Relaxed point defects in Ca2Zr3O8 (C2/m)

Each is one defect in a periodic cell, named by the atoms that it adds and removes. Nearby atoms may have rearranged, and its site needn't be the most stable one. Unless it was free, the lattice is the bulk crystal's, which may come from another functional.

One interstitial O atom (Ca10O41Zr15), relaxed in r2SCAN with the lattice free:
66
Lattice="7.6664 3.2617 -5.0664 -9.3498 0.0001 -5.0236 -24.3718 9.7852 -10.033" pbc="T T T"
Zr -27.07 11.321 -17.616
Zr -21.398 11.518 -17.625
Ca -18.901 9.781 -15.887
O -20.936 11.223 -15.624
Zr -22.368 9.77 -15.106
O -23.829 11.211 -14.591
O -18.163 11.609 -14.605
Ca -14.524 9.775 -14.358
Ca -25.858 9.799 -14.324
O -22.047 9.776 -13.016
O -10.742 6.525 -12.941
O -27.749 9.774 -12.899
O -16.406 9.799 -12.935
Zr -23.363 8.053 -12.588
Zr -12.026 8.087 -12.641
Zr -17.702 8.249 -12.605
O -19.016 9.789 -12.263
O -19.042 6.54 -12.18
O -7.682 6.509 -12.18
O -24.688 9.776 -12.157
O -13.362 9.757 -12.184
O -13.218 6.518 -11.631
Ca -20.894 9.793 -10.832
Ca -15.363 6.521 -10.686
O -11.527 4.639 -10.599
O -17.278 5.105 -10.565
O -5.89 5.098 -10.611
O -5.905 7.946 -10.608
O -17.264 7.97 -10.577
O -22.904 8.335 -10.581
O -11.525 8.409 -10.603
Zr -7.344 6.51 -10.081
Zr -18.752 6.55 -10.097
Zr -24.368 9.763 -10.074
O -3.112 4.638 -9.655
O -20.162 5.147 -9.61
O -8.809 5.097 -9.573
O -8.799 7.948 -9.588
O -14.505 8.378 -9.557
O -14.519 4.657 -9.547
O -20.182 7.969 -9.544
Ca -10.835 6.524 -9.36
Ca -5.164 3.268 -9.346
O -4.164 6.52 -8.051
O -12.702 3.262 -7.985
O -1.376 3.292 -8.014
O -18.407 6.495 -7.98
O -7.055 6.525 -7.972
O -7.052 3.269 -7.904
O -12.727 6.506 -7.93
Zr -8.365 4.798 -7.561
Zr -2.671 4.958 -7.619
Zr -14.03 4.974 -7.548
O 1.68 3.268 -7.259
O -9.658 3.251 -7.222
O -4.008 3.292 -7.163
O -15.337 6.521 -7.246
Ca -11.536 3.255 -5.783
Ca -0.203 3.261 -5.826
O -7.877 1.406 -5.565
O -2.237 1.828 -5.577
Zr -3.668 3.28 -5.056
O -5.126 1.834 -4.544
Ca -7.163 3.246 -4.28
Zr 1.001 1.72 -2.551
Zr -4.674 1.544 -2.538
